Relaxed surfaces of BN2Ca2Cl (R-3m)

Miller indices refer to the conventional cell with roughly a = 3.9 Å, c = 23.0 Å. A slab's termination, or an adsorbate's site, needn't be the most stable one. Unless it was free, the lattice is the bulk crystal's, which may come from another functional.

A (0001) slab (4 B, 8 Ca, 4 Cl and 8 N atoms), relaxed in r2SCAN:
24
Lattice="3.8166 0 0 0 6.6105 0 0 0 31.7138" pbc="T T F"
Cl 0 0.213 7.715
Ca 1.908 5.644 9.43
Ca 0 2.113 9.686
N 0 4.399 10.21
N 1.908 1.112 10.49
B 0 4.424 11.553
B 1.908 1.092 11.823
N 0 4.426 12.898
N 1.908 1.095 13.158
Ca 1.908 3.348 13.774
Ca 0 6.575 13.885
Cl 1.908 5.45 15.849
Cl 0 2.262 15.864
Ca 1.908 1.137 17.828
Ca 0 4.365 17.94
N 0 0.007 18.556
N 1.908 3.286 18.816
B 0 0.01 19.89
B 1.908 3.288 20.161
N 0 6.6 21.224
N 1.908 3.313 21.504
Ca 1.908 5.599 22.027
Ca 0 2.069 22.284
Cl 1.908 0.889 23.999

A (0001) slab (2 B, 4 Ca, 2 Cl and 4 N atoms), relaxed in r2SCAN with the first 5 atoms held:
12
Lattice="3.8166 0 0 -1.9083 3.3053 0 0 0 29.6853" pbc="T T F"
Ca 1.908 1.102 11.8
Cl 0 0 13.828
Ca 0 2.204 15.857
N 1.908 1.102 16.663
B 1.908 1.102 18.002
Ca 0 0 7.533
N 0 2.204 8.244
B 0 2.204 9.595
N 0 2.204 10.923
N 1.908 1.102 19.325
Ca 0 0 20.508
Cl 0 2.204 22.077
